Relaxed structures from a DFT study of the reaction CH4(g) + H* → CH3* + H2(g) (exchange with a surface group; the two bonds swap partners) at a surface Si atom on H-covered 4H-SiC(0001)

They can include metastable forms and reference structures, such as a clean host or a free molecule. Learned potentials proposed many of the starting structures, and made any amorphous part.

A slab (C49H28Si48), relaxed in r2SCAN+rVV10 with the first 36 atoms held:
125
Lattice="10.6518 0 0 -5.3259 9.2247 0 0 0 27.5" pbc="T T F"
H 1.775 0 6
H 7.101 0 6
H -0.888 1.538 6
H 4.438 1.538 6
H 1.775 3.075 6
H 7.101 3.075 6
H -0.888 4.612 6
H 4.438 4.612 6
H -3.551 6.15 6
H 1.775 6.15 6
H -0.888 7.687 6
H 4.438 7.687 6
C 1.775 0 7.08
C 7.101 0 7.08
C -0.888 1.538 7.08
C 4.438 1.538 7.08
C 1.775 3.075 7.08
C 7.101 3.075 7.08
C -0.888 4.612 7.08
C 4.438 4.612 7.08
C -3.551 6.15 7.08
C 1.775 6.15 7.08
C -0.888 7.687 7.08
C 4.438 7.687 7.08
Si 3.551 0 7.707
Si 8.877 0 7.707
Si 0.888 1.538 7.707
Si 6.213 1.538 7.707
Si -1.775 3.075 7.707
Si 3.551 3.075 7.707
Si 0.888 4.612 7.707
Si 6.213 4.612 7.707
Si -1.775 6.15 7.707
Si 3.551 6.15 7.707
Si -4.438 7.687 7.707
Si 0.888 7.687 7.707
C 3.551 0 9.589
C 8.876 0 9.589
C 0.888 1.538 9.589
C 6.213 1.538 9.589
C -1.775 3.075 9.589
C 3.551 3.075 9.589
C 0.887 4.613 9.589
C 6.213 4.612 9.589
C -1.775 6.15 9.589
C 3.551 6.15 9.589
C -4.438 7.687 9.589
C 0.888 7.687 9.589
Si 0 0 10.223
Si 5.326 0 10.222
Si 2.663 1.537 10.222
Si 7.989 1.538 10.222
Si 0 3.075 10.222
Si 5.326 3.075 10.222
Si -2.663 4.612 10.223
Si 2.663 4.612 10.222
Si 0 6.15 10.222
Si 5.326 6.15 10.222
Si -2.663 7.687 10.223
Si 2.663 7.687 10.222
C 0 0 12.112
C 5.326 0 12.112
C 2.663 1.538 12.112
C 7.989 1.538 12.113
C 0 3.075 12.112
C 5.326 3.075 12.112
C -2.663 4.613 12.113
C 2.663 4.612 12.112
C 5.326 6.15 12.112
C 0 6.15 12.112
C -2.663 7.688 12.113
C 2.663 7.688 12.112
Si 3.55 0 12.74
Si 8.876 0 12.74
Si 0.887 1.538 12.739
Si 6.213 1.538 12.74
Si -1.775 3.075 12.74
Si 3.551 3.075 12.74
Si 0.888 4.613 12.74
Si 6.213 4.613 12.74
Si -1.775 6.15 12.74
Si 3.551 6.15 12.739
Si -4.438 7.687 12.74
Si 0.887 7.688 12.74
C 3.55 0 14.626
C 8.876 0 14.625
C 0.888 1.538 14.624
C 6.213 1.538 14.625
C -1.775 3.075 14.625
C 3.55 3.075 14.624
C 0.888 4.613 14.625
C 6.213 4.612 14.625
C -1.775 6.15 14.625
C 3.551 6.15 14.624
C -4.438 7.688 14.625
C 0.887 7.688 14.624
Si 1.775 0.001 15.243
Si 7.101 0 15.243
Si -0.887 1.538 15.243
Si 4.438 1.538 15.243
Si 1.775 3.075 15.243
Si 7.101 3.075 15.243
Si -0.887 4.612 15.243
Si 4.438 4.613 15.242
Si -3.551 6.15 15.243
Si 1.775 6.151 15.242
Si -0.887 7.687 15.243
Si 4.438 7.687 15.243
H 1.774 0.001 16.735
H -0.887 1.538 16.735
H 4.438 1.54 16.735
H 1.775 3.072 16.733
H 7.102 3.075 16.735
H -0.887 4.612 16.734
H 4.437 4.613 16.734
H -3.551 6.15 16.735
H 1.776 6.155 16.732
H -0.885 7.687 16.735
H 4.437 7.685 16.735
H 1.775 9.223 16.735
H 2.656 4.564 18.902
H 0.884 4.657 18.919
C 1.793 4.953 19.439
H 1.85 6.039 19.476
H 1.782 4.552 20.45
